Relaxed point defects in Th7Ni2O12 (I4/mmm)

Each is one defect in a periodic cell, named by the atoms that it adds and removes. Nearby atoms may have rearranged, and its site needn't be the most stable one. Unless it was free, the lattice is the bulk crystal's, which may come from another functional.

One O vacancy (Ni10O59Th35), relaxed in r2SCAN:
104
Lattice="7.9043 -3.9521 0 3.9521 7.9043 0 5.9282 5.9282 20.8178" pbc="T T T"
Th 3.952 0 0.004
Th 7.903 0 0.005
Th 3.95 3.951 0.001
Th 7.906 3.953 0.001
Th 3.953 7.904 0.005
O 7.904 -1.976 1.433
O 1.976 0 1.407
O 5.928 0 1.407
O 9.879 -0.002 1.405
O 3.948 1.977 1.407
O 7.905 1.976 1.406
O 5.928 3.952 1.403
O 9.882 3.954 1.405
O 3.952 5.928 1.406
O 7.908 5.928 1.407
Th 1.976 1.976 2.816
Th 5.925 1.979 2.804
Th 9.88 1.976 2.801
Th 5.932 5.925 2.804
Th 9.88 5.929 2.816
O 5.926 0.008 4.206
O 9.879 0.006 4.205
O 3.948 1.977 4.201
O 7.903 1.978 4.21
O 9.881 3.946 4.205
O 5.928 3.952 4.211
O 3.953 5.926 4.21
O 7.909 5.927 4.201
O 5.931 7.897 4.205
O 7.904 -1.976 4.282
Th 7.904 0.034 5.602
Th 3.951 3.94 5.615
Th 11.857 3.918 5.602
Th 7.905 3.965 5.615
Th 7.904 7.904 5.612
O 9.856 -0.031 7.013
O 3.967 1.966 6.986
O 7.913 1.991 7.012
O 11.848 1.961 7.012
O 5.928 3.952 7.012
O 9.904 3.983 7.013
O 7.889 5.938 6.986
O 5.9 7.931 7.012
O 9.909 7.877 7.012
Th 5.925 1.974 8.372
Th 9.88 1.976 8.369
Th 5.932 5.93 8.373
Th 9.851 5.931 8.402
Th 13.862 5.926 8.402
Ni 9.878 0.016 10.416
Ni 7.907 1.975 10.413
Ni 11.853 1.976 10.413
Ni 9.883 3.935 10.416
Ni 5.928 3.952 10.408
Ni 7.94 5.929 10.393
Ni 11.857 5.928 10.381
Ni 5.923 7.888 10.416
Ni 9.886 7.92 10.415
Ni 7.869 9.878 10.393
Th 3.954 3.951 12.456
Th 7.903 3.954 12.456
Th 11.855 3.956 12.459
Th 7.904 7.904 12.461
Th 11.858 7.901 12.459
O 7.905 1.976 13.812
O 11.856 1.976 13.813
O 5.928 3.952 13.815
O 9.88 3.953 13.815
O 7.902 5.928 13.816
O 11.857 5.928 13.816
O 5.928 7.905 13.816
O 9.88 7.903 13.814
O 13.833 7.903 13.815
O 7.906 9.881 13.815
Th 9.88 1.976 15.211
Th 5.927 5.928 15.213
Th 9.879 5.928 15.214
Th 13.834 5.929 15.214
Th 9.882 9.881 15.212
O 11.856 1.977 16.616
O 9.881 3.952 16.617
O 13.832 3.952 16.621
O 7.904 5.928 16.617
O 11.857 5.928 16.618
O 9.88 7.904 16.617
O 13.833 7.904 16.617
O 7.905 9.88 16.617
O 11.857 9.88 16.615
O 9.88 11.856 16.617
Th 7.904 3.952 18.017
Th 11.856 3.953 18.017
Th 7.904 7.904 18.017
Th 11.857 7.904 18.016
Th 15.809 7.904 18.017
O 9.88 3.952 19.421
O 13.832 3.952 19.431
O 7.904 5.928 19.421
O 11.857 5.928 19.421
O 9.88 7.904 19.421
O 13.833 7.903 19.422
O 7.904 9.88 19.42
O 11.856 9.88 19.419
O 15.809 9.88 19.42
O 9.88 11.858 19.422
